Relaxed point defects in La2MgO4 (Cmce)

Each is one defect in a periodic cell, named by the atoms that it adds and removes. Nearby atoms may have rearranged, and its site needn't be the most stable one. Unless it was free, the lattice is the bulk crystal's, which may come from another functional.

Sb in place of one O atom (La24Mg12O47Sb, charge +2, atomic moments summing to 0.6 μB), relaxed in r2SCAN:
84
Lattice="0 0 -11.1994 8.2654 6.2348 -5.5997 8.2654 -6.2348 -5.5997" pbc="T T T"
O 15.126 -0.88 -20.948
Mg 13.793 -0.141 -19.621
O 13.417 -2.284 -19.128
O 15.163 0.023 -18.212
O 12.403 0.263 -18.227
O 11.024 -2.128 -17.007
La 13.723 -1.685 -16.806
Mg 11.055 0.076 -16.797
La 13.732 1.721 -16.783
La 8.23 1.808 -16.728
Mg 8.252 5.565 -16.672
O 11.172 2.22 -16.481
O 6.897 -0.203 -15.419
O 12.408 -0.161 -15.38
O 9.637 -0.045 -15.421
O 15.151 -0.007 -15.404
O 5.749 -4.077 -14.342
O 8.203 2.212 -14.305
O 10.973 -4.042 -14.234
La 5.516 1.74 -14.074
La 11.063 1.733 -14.065
La 5.509 -1.72 -14.016
La 10.942 -1.684 -13.995
Mg 8.252 0.058 -14.01
Mg 13.81 0.074 -13.976
La 8.273 -4.484 -13.766
La 8.364 4.472 -13.763
O 8.361 -2.179 -13.73
O 11.125 3.995 -13.576
O 4.077 0.224 -12.576
O 6.855 0.179 -12.632
O 9.625 0.173 -12.611
O 12.374 0.156 -12.627
O 15.19 0.176 -12.399
O 5.511 -2.193 -11.563
O 11.071 -2.179 -11.519
La 2.873 -1.751 -11.309
La 13.59 -1.729 -11.321
La 8.251 -1.634 -11.274
O 8.239 4.032 -11.263
O 8.271 -4 -11.197
Mg 5.513 -0.036 -11.221
Mg 10.986 -0.021 -11.219
Mg 8.262 6.16 -11.193
La 8.254 1.702 -11.128
La 13.446 1.777 -11.118
La 3.035 1.781 -11.02
O 11.031 2.224 -10.892
O 5.462 2.229 -10.847
O 4.159 -0.182 -9.782
O 6.877 -0.103 -9.837
O 9.656 -0.068 -9.821
O 12.394 -0.1 -9.809
O 1.39 -0.456 -9.75
La 8.278 -4.398 -8.807
O 10.889 -3.984 -8.818
O 5.487 -4.001 -8.692
O 8.211 2.167 -8.723
Mg 8.266 0.007 -8.46
La 8.217 4.466 -8.521
O 8.305 -2.107 -8.399
Mg 2.769 -0.063 -8.389
La 5.591 1.713 -8.436
La 10.971 1.705 -8.448
La 5.496 -1.712 -8.3
La 10.999 -1.739 -8.324
O 5.685 4.073 -8.156
O 6.913 0.083 -7.001
O 4.165 0.231 -7.013
O 9.625 0.205 -6.989
O 1.416 0.09 -6.942
O 8.692 3.883 -6.247
Sb 8.221 -4.373 -5.831
O 5.292 -2.148 -5.776
La 8.337 -1.409 -5.739
La 2.812 -1.674 -5.564
Mg 5.507 0.037 -5.595
La 2.785 1.721 -5.617
O 5.657 2.217 -5.377
O 4.136 0.02 -4.18
O 1.346 -0.107 -4.147
Mg 2.726 0.163 -2.787
O 2.877 -2.165 -2.61
O 1.236 0.526 -1.213

As in place of one O atom (AsLa24Mg12O47, charge -1), loosely relaxed in r2SCAN:
84
Lattice="0 0 -11.1994 8.2654 6.2348 -5.5997 8.2654 -6.2348 -5.5997" pbc="T T T"
O 15.128 -0.448 -20.972
Mg 13.775 -0.014 -19.604
O 15.148 0.123 -18.186
O 12.412 0.29 -18.198
O 11.249 -2.138 -17.071
La 13.713 -1.72 -16.838
Mg 11.045 0.091 -16.798
Mg 8.265 5.958 -16.785
As 8.266 -3.997 -16.651
La 13.817 1.693 -16.71
La 8.266 1.811 -16.71
O 10.911 2.237 -16.48
O 6.87 -0.165 -15.383
O 9.659 -0.169 -15.383
O 15.144 -0.152 -15.398
O 12.396 -0.014 -15.394
O 5.572 -4.055 -14.308
O 10.954 -4.058 -14.306
O 8.266 2.22 -14.293
La 5.52 -1.74 -13.965
La 11.009 -1.742 -13.965
Mg 8.265 -0.029 -13.97
Mg 13.765 -0.011 -13.999
La 5.518 1.713 -14.037
La 11.01 1.712 -14.036
La 8.261 4.531 -13.894
La 8.269 -4.463 -13.846
O 13.57 -2.228 -13.829
O 5.34 4.004 -13.627
O 11.197 4.003 -13.627
O 8.262 -2.176 -13.532
O 15.121 -0.086 -12.606
O 4.154 0.168 -12.612
O 6.884 0.206 -12.602
O 9.646 0.205 -12.602
O 12.377 0.167 -12.611
O 5.516 -2.216 -11.482
O 11.016 -2.216 -11.484
O 8.262 4.021 -11.442
La 2.803 -1.703 -11.294
La 13.728 -1.705 -11.296
La 8.264 -1.708 -11.159
Mg 5.522 -0.006 -11.21
Mg 11.007 -0.009 -11.211
La 2.857 1.739 -11.164
La 13.672 1.739 -11.163
Mg 8.265 6.168 -11.182
La 8.266 1.717 -11.149
O 8.267 -4.05 -10.99
O 5.498 2.212 -10.913
O 11.026 2.212 -10.913
O 1.4 -0.456 -9.772
O 12.385 -0.151 -9.8
O 4.144 -0.149 -9.8
O 6.876 -0.091 -9.813
O 9.654 -0.096 -9.813
O 8.271 2.22 -8.702
O 5.617 -4.021 -8.635
O 10.912 -4.02 -8.634
La 5.482 1.707 -8.491
La 11.046 1.71 -8.491
La 8.262 -4.501 -8.435
Mg 2.753 -0.018 -8.405
Mg 8.265 0.079 -8.447
La 8.265 4.549 -8.388
O 8.26 -2.133 -8.336
La 5.505 -1.721 -8.315
La 11.028 -1.718 -8.313
O 1.383 0.116 -6.986
O 6.865 0.178 -7.026
O 9.665 0.171 -7.027
O 4.117 0.289 -6.999
O 8.259 3.944 -5.996
O 5.287 -2.137 -5.874
La 8.262 -1.357 -5.759
La 2.819 -1.72 -5.639
Mg 5.484 0.094 -5.598
La 2.712 1.695 -5.511
O 5.608 2.237 -5.28
O 1.385 -0.154 -4.198
O 4.133 -0.018 -4.195
Mg 2.764 -0.012 -2.799
O 2.962 -2.227 -2.624
O 1.409 -0.089 -1.405

As in place of one O atom (AsLa24Mg12O47, charge +1), relaxed in r2SCAN:
84
Lattice="0 0 -11.1994 8.2654 6.2348 -5.5997 8.2654 -6.2348 -5.5997" pbc="T T T"
O 15.108 -0.641 -20.967
Mg 13.785 -0.056 -19.615
O 15.158 0.07 -18.195
O 12.396 0.33 -18.237
O 11.221 -2.096 -17.038
As 8.432 -4.207 -16.894
La 13.715 -1.698 -16.812
Mg 11.049 0.091 -16.802
La 13.764 1.7 -16.749
La 8.256 1.81 -16.717
Mg 8.202 5.775 -16.727
O 11.025 2.22 -16.452
O 6.896 -0.202 -15.412
O 9.643 -0.13 -15.407
O 15.121 -0.122 -15.413
O 12.396 -0.027 -15.393
O 5.733 -4.064 -14.384
O 8.234 2.213 -14.297
O 10.906 -4.064 -14.213
La 5.479 1.742 -14.061
La 5.568 -1.734 -13.998
La 10.996 -1.72 -13.973
Mg 8.252 0.02 -14
Mg 13.764 -0.043 -13.995
La 11.022 1.709 -14.044
La 8.3 -4.501 -13.838
O 13.537 -2.249 -13.844
La 8.282 4.505 -13.812
O 8.27 -2.2 -13.678
O 5.298 3.991 -13.564
O 11.191 4 -13.621
O 15.126 -0.21 -12.586
O 6.828 0.137 -12.64
O 9.612 0.197 -12.595
O 12.363 0.165 -12.617
O 4.04 0.157 -12.544
O 5.418 -2.231 -11.541
O 10.973 -2.187 -11.476
La 2.805 -1.763 -11.25
La 13.607 -1.721 -11.303
O 8.326 4.021 -11.305
La 8.31 -1.681 -11.234
Mg 5.5 -0.098 -11.215
Mg 10.993 0.052 -11.204
La 13.656 1.718 -11.183
Mg 8.261 6.181 -11.167
O 8.246 -4.023 -11.095
La 8.18 1.697 -11.134
La 3.037 1.793 -11.024
O 5.555 2.201 -10.91
O 11.135 2.225 -10.887
O 6.883 -0.195 -9.841
O 4.157 -0.123 -9.755
O 12.382 -0.148 -9.802
O 9.65 0.022 -9.807
O 1.363 -0.42 -9.74
O 11.148 -4.007 -8.76
O 8.087 2.179 -8.686
La 8.158 -4.442 -8.622
O 5.644 -4.022 -8.614
Mg 8.258 0.009 -8.452
La 10.989 1.718 -8.483
La 8.248 4.474 -8.465
O 8.417 -2.132 -8.374
Mg 2.75 -0.044 -8.375
La 5.547 1.692 -8.44
La 5.473 -1.712 -8.292
La 11.035 -1.741 -8.329
O 10.9 4.102 -8.165
O 6.89 0.06 -7.014
O 4.134 0.233 -6.974
O 9.623 0.204 -6.99
O 1.4 0.074 -6.93
O 8.617 3.945 -6.123
O 5.379 -2.197 -5.846
La 8.326 -1.43 -5.753
La 2.813 -1.72 -5.597
Mg 5.508 0.027 -5.587
La 2.74 1.707 -5.564
O 5.654 2.209 -5.344
O 4.141 -0.116 -4.174
O 1.32 -0.02 -4.089
Mg 2.753 0.108 -2.789
O 1.17 0.725 -1.113

As in place of one O atom (AsLa24Mg12O47, charge +3), loosely relaxed in r2SCAN:
84
Lattice="0 0 -11.1994 8.2654 6.2348 -5.5997 8.2654 -6.2348 -5.5997" pbc="T T T"
O 15.153 -0.155 -21.032
Mg 13.781 -0.068 -19.579
O 15.147 0.032 -18.182
O 12.41 0.183 -18.167
O 11.135 -2.214 -16.93
La 13.757 -1.715 -16.79
Mg 11.051 0.037 -16.774
La 13.78 1.745 -16.818
Mg 8.299 5.896 -16.808
La 8.277 1.832 -16.737
O 10.887 2.229 -16.665
La 8.265 -1.362 -16.604
O 12.44 -0.149 -15.383
O 6.885 0 -15.365
O 9.688 0.019 -15.345
O 15.241 -0.047 -15.327
O 13.481 2.27 -14.437
O 8.205 2.26 -14.275
O 5.628 -4.07 -14.158
La 5.489 1.707 -14.058
La 11.055 1.756 -14.078
La 5.486 -1.726 -13.998
La 11.07 -1.692 -13.984
Mg 8.285 0.167 -13.962
Mg 13.804 0.201 -13.996
La 8.181 -4.557 -13.926
O 8.361 -2.195 -13.95
La 8.296 4.513 -13.894
O 5.369 4.013 -13.686
O 10.85 4.054 -13.725
O 6.917 0.147 -12.569
O 9.662 0.17 -12.572
O 4.136 0.256 -12.583
O 12.489 0.156 -12.538
O 15.325 0.87 -12.452
O 5.423 -2.19 -11.607
O 11.139 -2.209 -11.596
La 8.264 -1.646 -11.407
O 8.238 4.016 -11.429
La 2.905 -1.713 -11.322
Mg 8.279 6.108 -11.251
O 8.187 -3.981 -11.151
La 13.699 -1.757 -11.241
Mg 11 -0.095 -11.166
Mg 5.552 -0.03 -11.165
La 2.914 1.693 -11.074
La 8.303 1.741 -11.141
La 13.486 1.741 -10.951
O 10.933 2.163 -10.85
O 5.588 2.181 -10.807
O 9.611 -0.467 -9.754
O 4.143 -0.225 -9.802
O 1.351 0.076 -9.85
O 6.905 -0.344 -9.73
O 12.343 -0.123 -9.722
La 8.523 -4.601 -8.87
O 10.865 -4.014 -8.751
O 8.435 2.122 -8.68
O 3.033 2.225 -8.635
Mg 2.747 -0.021 -8.425
Mg 8.278 0.089 -8.397
La 5.49 1.741 -8.413
La 11.017 1.703 -8.381
La 8.259 4.437 -8.437
La 5.488 -1.732 -8.25
La 11.106 -1.721 -8.238
O 5.752 4.123 -8.08
O 7.82 -2.733 -7.434
O 9.632 -0.023 -6.969
O 4.145 0.087 -7.026
O 1.369 0.199 -7.035
O 6.931 0.148 -6.942
As 8.089 -4.027 -6.145
O 7.983 4.007 -5.954
O 5.267 -2.165 -5.681
La 2.859 1.719 -5.658
La 2.802 -1.715 -5.63
Mg 5.489 0.045 -5.587
O 5.408 2.203 -5.408
O 1.431 -0.207 -4.282
O 4.148 -0.018 -4.179
Mg 2.78 -0.064 -2.81
O 3.02 -2.24 -2.608
O 1.33 -0.257 -1.497

As in place of one O atom (AsLa24Mg12O47, atomic moments summing to 0.7 μB), loosely relaxed in r2SCAN:
84
Lattice="0 0 -11.1994 8.2654 6.2348 -5.5997 8.2654 -6.2348 -5.5997" pbc="T T T"
O 15.132 -0.524 -20.982
Mg 13.784 -0.05 -19.611
O 15.152 0.109 -18.191
O 12.406 0.242 -18.212
O 11.169 -2.141 -17.063
La 13.701 -1.717 -16.829
Mg 11.052 0.098 -16.797
Mg 8.256 5.864 -16.777
As 8.239 -4.049 -16.691
La 13.782 1.706 -16.721
La 8.236 1.801 -16.708
O 11.064 2.227 -16.471
O 6.887 -0.205 -15.402
O 15.143 -0.166 -15.394
O 9.654 -0.128 -15.399
O 12.399 -0.055 -15.39
O 5.508 -4.052 -14.318
O 10.892 -4.054 -14.278
O 8.276 2.221 -14.3
La 5.534 -1.726 -13.971
La 11.009 -1.738 -13.97
Mg 8.258 -0.009 -13.986
Mg 13.771 -0.029 -13.992
La 5.491 1.725 -14.045
La 11.01 1.711 -14.05
La 8.282 4.525 -13.863
La 8.299 -4.481 -13.789
O 13.532 -2.238 -13.793
O 8.253 -2.187 -13.589
O 5.353 3.995 -13.6
O 11.17 4.011 -13.647
O 15.135 -0.129 -12.587
O 4.141 0.126 -12.601
O 6.874 0.194 -12.611
O 9.634 0.184 -12.604
O 12.369 0.178 -12.612
O 5.498 -2.222 -11.507
O 11.002 -2.201 -11.466
O 8.318 4.024 -11.395
La 2.793 -1.728 -11.28
La 13.663 -1.708 -11.292
La 8.278 -1.698 -11.189
Mg 5.519 -0.044 -11.209
Mg 10.991 0.008 -11.208
La 13.599 1.746 -11.163
Mg 8.259 6.177 -11.173
La 2.892 1.728 -11.136
La 8.238 1.71 -11.143
O 8.255 -4.037 -11.02
O 5.502 2.202 -10.918
O 11.058 2.215 -10.908
O 1.378 -0.367 -9.762
O 6.879 -0.171 -9.816
O 12.383 -0.159 -9.806
O 4.142 -0.132 -9.789
O 9.65 -0.021 -9.805
O 11.073 -4.016 -8.687
O 8.102 2.21 -8.701
O 5.651 -4.025 -8.634
La 8.25 -4.499 -8.494
La 5.524 1.712 -8.482
La 11.058 1.711 -8.476
Mg 2.752 -0.003 -8.395
Mg 8.262 0.054 -8.448
La 8.306 4.517 -8.412
O 8.414 -2.146 -8.316
La 5.473 -1.716 -8.314
La 11.023 -1.731 -8.328
O 11.009 4.041 -8.193
O 1.393 0.102 -6.96
O 6.881 0.088 -7.02
O 9.64 0.239 -7.001
O 4.13 0.282 -6.996
O 8.509 3.931 -6.042
O 5.272 -2.164 -5.888
La 8.331 -1.387 -5.776
La 2.793 -1.717 -5.625
Mg 5.497 0.032 -5.598
La 2.739 1.697 -5.523
O 5.666 2.224 -5.311
O 1.371 -0.077 -4.173
O 4.136 -0.077 -4.192
Mg 2.755 0.035 -2.784
O 1.372 0.191 -1.353

As in place of one O atom (AsLa24Mg12O47, charge +2, atomic moments summing to 0.7 μB), loosely relaxed in r2SCAN:
84
Lattice="0 0 -11.1994 8.2654 6.2348 -5.5997 8.2654 -6.2348 -5.5997" pbc="T T T"
O 15.133 -0.747 -20.968
Mg 13.795 -0.093 -19.627
O 13.501 -2.257 -19.161
O 15.166 0.054 -18.21
O 12.401 0.294 -18.237
O 11.037 -2.142 -17.04
La 13.725 -1.689 -16.831
Mg 11.045 0.082 -16.805
La 13.737 1.707 -16.766
La 8.251 1.826 -16.729
Mg 8.236 5.708 -16.707
O 11.131 2.216 -16.452
O 6.899 -0.214 -15.427
O 9.632 -0.073 -15.422
O 12.394 -0.145 -15.396
O 15.119 -0.051 -15.42
O 5.815 -4.075 -14.412
O 8.229 2.225 -14.307
O 10.942 -4.043 -14.21
La 5.48 1.737 -14.071
La 5.523 -1.738 -14.025
La 10.938 -1.686 -13.981
Mg 8.243 0.044 -14.015
Mg 13.777 0.005 -13.991
La 11.029 1.727 -14.047
La 8.286 -4.5 -13.827
La 8.335 4.504 -13.793
O 8.35 -2.196 -13.71
O 11.145 4.006 -13.607
O 6.824 0.161 -12.652
O 12.356 0.14 -12.639
O 9.606 0.178 -12.604
O 15.157 0.043 -12.5
O 4.017 0.186 -12.54
O 5.475 -2.215 -11.567
O 11.033 -2.178 -11.497
La 2.869 -1.775 -11.281
La 8.281 -1.667 -11.266
La 13.601 -1.723 -11.315
O 8.252 4.024 -11.282
O 8.277 -4.018 -11.154
Mg 5.505 -0.076 -11.225
Mg 10.988 0.017 -11.217
La 13.575 1.733 -11.184
Mg 8.262 6.181 -11.175
La 8.207 1.689 -11.142
La 3.041 1.776 -10.974
O 5.498 2.213 -10.875
O 11.09 2.213 -10.927
O 1.395 -0.397 -9.768
O 4.168 -0.162 -9.76
O 6.884 -0.165 -9.844
O 9.654 -0.051 -9.817
O 12.401 -0.103 -9.82
O 11.06 -4.003 -8.807
La 8.17 -4.421 -8.705
O 5.555 -4.017 -8.654
O 8.152 2.154 -8.719
Mg 8.266 0 -8.455
La 10.979 1.695 -8.487
La 8.176 4.445 -8.522
Mg 2.765 -0.064 -8.374
La 5.572 1.695 -8.428
O 8.373 -2.128 -8.318
La 11.023 -1.75 -8.338
La 5.477 -1.711 -8.297
O 5.582 4.033 -8.185
O 11.114 4.055 -8.21
O 6.907 0.075 -7.007
O 4.152 0.233 -6.99
O 9.616 0.223 -6.985
O 1.41 0.068 -6.929
O 8.69 3.959 -6.22
As 8.328 -4.282 -5.776
O 5.349 -2.186 -5.823
La 8.325 -1.428 -5.741
La 2.817 -1.702 -5.575
Mg 5.513 0.04 -5.595
La 2.749 1.724 -5.595
O 5.685 2.22 -5.356
O 4.143 -0.052 -4.188
O 1.308 -0.086 -4.075
Mg 2.757 0.148 -2.813
O 1.161 0.811 -1.126

P in place of one O atom (La24Mg12O47P, charge -1), loosely relaxed in r2SCAN:
84
Lattice="0 0 -11.1994 8.2654 6.2348 -5.5997 8.2654 -6.2348 -5.5997" pbc="T T T"
O 15.132 -0.415 -20.974
Mg 13.777 -0.009 -19.603
O 15.147 0.127 -18.185
O 12.41 0.294 -18.2
O 11.241 -2.146 -17.085
La 13.711 -1.724 -16.84
Mg 11.04 0.088 -16.799
Mg 8.265 5.98 -16.789
P 8.267 -4.01 -16.661
La 13.83 1.693 -16.712
La 8.266 1.793 -16.71
O 10.894 2.236 -16.478
O 6.868 -0.169 -15.381
O 9.661 -0.175 -15.381
O 15.143 -0.169 -15.397
O 12.397 -0.011 -15.398
O 5.584 -4.054 -14.325
O 10.939 -4.055 -14.322
O 8.267 2.221 -14.288
La 5.519 -1.744 -13.962
La 11.012 -1.742 -13.962
Mg 8.264 -0.03 -13.974
Mg 13.762 -0.014 -14
La 5.523 1.709 -14.044
La 11.005 1.709 -14.044
La 8.266 -4.47 -13.895
La 8.262 4.539 -13.896
O 13.563 -2.229 -13.811
O 5.344 4.007 -13.632
O 11.194 4.006 -13.633
O 8.261 -2.183 -13.54
O 15.123 -0.081 -12.609
O 4.15 0.176 -12.609
O 6.883 0.2 -12.601
O 9.647 0.198 -12.602
O 12.381 0.176 -12.608
O 5.519 -2.218 -11.482
O 11.011 -2.218 -11.486
O 8.262 4.018 -11.46
La 2.8 -1.709 -11.284
La 13.732 -1.709 -11.285
La 8.264 -1.711 -11.167
Mg 5.518 0.002 -11.209
Mg 11.012 -0.001 -11.209
La 2.822 1.74 -11.162
La 13.71 1.738 -11.161
Mg 8.265 6.173 -11.182
La 8.266 1.719 -11.146
O 8.267 -4.049 -10.961
O 5.506 2.211 -10.913
O 11.021 2.212 -10.914
O 1.397 -0.422 -9.775
O 4.144 -0.147 -9.797
O 6.878 -0.097 -9.815
O 9.651 -0.103 -9.815
O 12.385 -0.15 -9.796
O 8.271 2.217 -8.699
O 5.634 -4.022 -8.634
O 10.899 -4.021 -8.633
La 5.485 1.711 -8.493
La 11.043 1.712 -8.493
La 8.265 -4.492 -8.417
Mg 2.752 -0.012 -8.404
Mg 8.265 0.07 -8.443
La 8.265 4.543 -8.383
O 8.259 -2.136 -8.308
La 5.51 -1.717 -8.324
La 11.022 -1.716 -8.323
O 1.383 0.122 -6.985
O 6.863 0.172 -7.028
O 9.667 0.165 -7.029
O 4.119 0.294 -7.001
O 8.257 3.945 -5.983
O 5.295 -2.145 -5.886
La 8.262 -1.393 -5.75
La 2.82 -1.722 -5.643
Mg 5.489 0.091 -5.599
La 2.701 1.695 -5.511
O 5.624 2.236 -5.277
O 1.387 -0.171 -4.197
O 4.132 -0.016 -4.199
Mg 2.767 -0.015 -2.801
O 2.968 -2.229 -2.608
O 1.408 -0.085 -1.408

P in place of one O atom (La24Mg12O47P, charge +1), relaxed in r2SCAN:
84
Lattice="0 0 -11.1994 8.2654 6.2348 -5.5997 8.2654 -6.2348 -5.5997" pbc="T T T"
O 15.11 -0.611 -20.967
Mg 13.785 -0.047 -19.616
O 15.161 0.074 -18.2
O 12.398 0.333 -18.238
O 11.213 -2.094 -17.051
P 8.463 -4.222 -16.919
La 13.717 -1.698 -16.818
Mg 11.047 0.086 -16.805
La 13.769 1.699 -16.751
La 8.26 1.801 -16.724
Mg 8.198 5.808 -16.723
O 11.024 2.219 -16.451
O 6.9 -0.209 -15.418
O 9.644 -0.133 -15.408
O 15.116 -0.125 -15.417
O 12.395 -0.036 -15.395
O 5.74 -4.061 -14.393
O 8.228 2.216 -14.3
O 10.908 -4.053 -14.2
La 5.477 1.743 -14.067
La 5.578 -1.738 -14.001
La 10.995 -1.71 -13.963
Mg 8.251 0.022 -14.005
Mg 13.763 -0.049 -13.997
La 11.026 1.709 -14.047
La 8.301 -4.507 -13.889
La 8.285 4.506 -13.815
O 8.272 -2.204 -13.683
O 5.31 3.995 -13.574
O 11.17 4.005 -13.634
O 15.133 -0.179 -12.589
O 6.818 0.139 -12.647
O 9.611 0.197 -12.597
O 12.367 0.164 -12.616
O 4.008 0.163 -12.529
O 5.415 -2.229 -11.546
O 10.976 -2.186 -11.474
La 13.614 -1.719 -11.299
O 8.322 4.019 -11.312
La 2.806 -1.766 -11.244
La 8.309 -1.687 -11.238
Mg 5.491 -0.089 -11.217
Mg 10.998 0.067 -11.203
La 13.702 1.716 -11.192
Mg 8.261 6.195 -11.167
O 8.242 -4.022 -11.077
La 8.176 1.694 -11.136
La 3.017 1.808 -11.004
O 5.55 2.204 -10.908
O 11.136 2.226 -10.891
O 6.885 -0.196 -9.848
O 12.383 -0.147 -9.801
O 9.65 0.02 -9.809
O 1.362 -0.377 -9.743
O 4.158 -0.123 -9.748
O 11.155 -4.012 -8.768
O 8.088 2.178 -8.685
La 8.141 -4.433 -8.606
O 5.633 -4.019 -8.618
La 10.988 1.72 -8.486
La 8.237 4.47 -8.465
O 8.415 -2.129 -8.361
Mg 2.751 -0.043 -8.371
Mg 8.259 0.005 -8.45
La 5.545 1.693 -8.438
La 5.476 -1.704 -8.299
La 11.036 -1.742 -8.338
O 5.29 3.989 -8.228
O 10.895 4.104 -8.16
O 6.89 0.059 -7.017
O 4.134 0.226 -6.971
O 9.625 0.204 -6.993
O 1.399 0.077 -6.929
O 9.374 -5.391 -6.65
O 8.615 3.966 -6.111
O 5.39 -2.203 -5.862
La 8.332 -1.473 -5.755
La 2.813 -1.725 -5.605
Mg 5.514 0.021 -5.59
La 2.734 1.711 -5.57
O 5.654 2.21 -5.345
O 4.148 -0.13 -4.179
O 1.31 -0.022 -4.07
Mg 2.769 0.094 -2.809

P in place of one O atom (La24Mg12O47P, charge +3), relaxed in r2SCAN:
84
Lattice="0 0 -11.1994 8.2654 6.2348 -5.5997 8.2654 -6.2348 -5.5997" pbc="T T T"
O 15.18 0.084 -21.047
O 13.493 2.226 -19.849
Mg 13.782 -0.005 -19.628
O 12.384 0.089 -18.226
O 15.161 0.207 -18.239
O 11.3 -2.169 -16.887
La 13.659 1.712 -16.86
La 13.741 -1.721 -16.841
Mg 11.031 0.016 -16.789
La 8.274 1.807 -16.742
La 8.236 -1.423 -16.572
O 11.085 2.195 -16.598
O 15.088 -0.204 -15.486
O 9.634 -0.039 -15.369
O 12.373 -0.02 -15.376
O 6.839 0.022 -15.346
O 8.352 2.252 -14.271
O 10.901 -4.069 -14.138
La 5.476 1.747 -14.085
La 11.026 1.696 -14.06
La 8.346 -4.564 -13.956
O 8.136 -2.21 -13.963
La 5.462 -1.702 -13.978
La 11.043 -1.724 -13.987
Mg 13.744 -0.069 -14.011
Mg 8.242 0.158 -13.964
La 8.232 4.512 -13.902
O 13.533 -2.233 -13.797
O 11.155 4.008 -13.692
O 5.684 4.051 -13.744
O 15.209 -0.214 -12.704
O 9.615 0.117 -12.573
O 6.864 0.171 -12.572
O 12.402 0.261 -12.579
O 4.024 0.159 -12.53
O 5.367 -2.214 -11.593
O 11.141 -2.191 -11.604
La 8.26 -1.648 -11.403
O 8.273 4.02 -11.434
La 13.639 -1.726 -11.313
La 2.829 -1.768 -11.243
Mg 5.527 -0.091 -11.164
Mg 10.984 -0.027 -11.165
Mg 8.248 6.119 -11.249
O 8.341 -3.982 -11.147
La 8.234 1.741 -11.137
La 13.695 1.69 -11.114
La 3.043 1.753 -10.931
O 5.596 2.159 -10.83
O 10.88 2.181 -10.809
O 6.917 -0.483 -9.752
O 1.388 -0.157 -9.84
O 12.398 -0.212 -9.81
O 9.63 -0.369 -9.728
O 4.186 -0.118 -9.716
La 7.972 -4.604 -8.857
O 5.647 -4.013 -8.744
O 8.095 2.11 -8.668
Mg 2.746 -0.068 -8.375
Mg 8.253 0.078 -8.398
La 5.521 1.701 -8.356
La 11.043 1.735 -8.419
La 8.259 4.424 -8.434
La 11.065 -1.733 -8.26
La 5.405 -1.716 -8.242
O 10.764 4.124 -8.072
O 8.81 -2.812 -7.372
O 6.899 -0.054 -6.97
O 1.378 0.021 -6.983
O 4.116 0.175 -6.964
O 9.596 0.115 -6.947
O 9.448 -5.272 -6.818
P 8.548 -4.007 -6.248
O 8.514 4.026 -5.944
O 5.402 -2.222 -5.73
La 2.769 -1.72 -5.597
Mg 5.478 0.031 -5.575
La 2.742 1.747 -5.62
Mg 8.233 5.944 -5.61
O 5.642 2.22 -5.473
O 4.088 -0.165 -4.183
O 1.27 -0.053 -4.103
O 3.07 2.263 -3.241
Mg 2.727 0.195 -2.802

P in place of one O atom (La24Mg12O47P, atomic moments summing to 0.6 μB), relaxed in r2SCAN:
84
Lattice="0 0 -11.1994 8.2654 6.2348 -5.5997 8.2654 -6.2348 -5.5997" pbc="T T T"
O 15.136 -0.455 -20.983
Mg 13.781 -0.039 -19.608
O 15.151 0.124 -18.189
O 12.403 0.238 -18.212
O 11.158 -2.146 -17.073
La 13.704 -1.715 -16.833
Mg 11.048 0.093 -16.798
Mg 8.256 5.904 -16.78
P 8.241 -4.036 -16.702
La 13.786 1.709 -16.72
La 8.238 1.793 -16.711
O 11.056 2.23 -16.473
O 6.887 -0.2 -15.403
O 15.142 -0.177 -15.395
O 9.651 -0.138 -15.402
O 12.396 -0.059 -15.39
O 5.506 -4.045 -14.323
O 10.889 -4.045 -14.288
O 8.282 2.224 -14.302
La 11.008 1.713 -14.05
La 5.536 -1.722 -13.967
La 11.011 -1.732 -13.965
Mg 8.259 -0.006 -13.99
Mg 13.77 -0.029 -13.994
La 5.49 1.725 -14.047
La 8.274 4.529 -13.871
La 8.293 -4.492 -13.84
O 13.543 -2.234 -13.773
O 11.162 4.016 -13.657
O 8.242 -2.195 -13.604
O 5.39 4.002 -13.612
O 15.137 -0.09 -12.588
O 4.14 0.126 -12.601
O 6.875 0.195 -12.611
O 9.635 0.18 -12.606
O 12.374 0.185 -12.609
O 5.499 -2.22 -11.506
O 11.006 -2.203 -11.469
O 8.317 4.023 -11.414
La 2.788 -1.723 -11.277
La 13.676 -1.704 -11.286
La 8.278 -1.703 -11.2
Mg 5.518 -0.035 -11.208
Mg 10.996 0.014 -11.208
La 13.636 1.743 -11.161
Mg 8.26 6.189 -11.175
La 2.864 1.727 -11.137
La 8.239 1.713 -11.144
O 8.257 -4.035 -11.001
O 5.501 2.206 -10.916
O 11.059 2.216 -10.907
O 1.375 -0.334 -9.766
O 6.881 -0.174 -9.817
O 12.384 -0.166 -9.805
O 4.141 -0.13 -9.789
O 9.649 -0.028 -9.806
O 11.086 -4.012 -8.688
O 8.107 2.214 -8.7
O 5.651 -4.023 -8.642
La 8.242 -4.499 -8.476
La 5.524 1.715 -8.481
La 11.055 1.711 -8.48
Mg 2.752 0.001 -8.396
Mg 8.262 0.052 -8.444
La 8.306 4.521 -8.406
O 8.413 -2.148 -8.291
La 5.474 -1.713 -8.32
La 11.019 -1.724 -8.332
O 10.991 4.039 -8.177
O 1.389 0.109 -6.967
O 6.881 0.091 -7.018
O 9.637 0.233 -6.999
O 4.129 0.284 -6.996
O 8.475 3.949 -6.019
O 5.294 -2.17 -5.898
La 8.324 -1.42 -5.774
La 2.795 -1.718 -5.633
Mg 5.497 0.029 -5.599
La 2.732 1.699 -5.523
O 5.661 2.227 -5.305
O 1.371 -0.081 -4.174
O 4.134 -0.091 -4.193
Mg 2.754 0.033 -2.785
O 1.37 0.199 -1.358
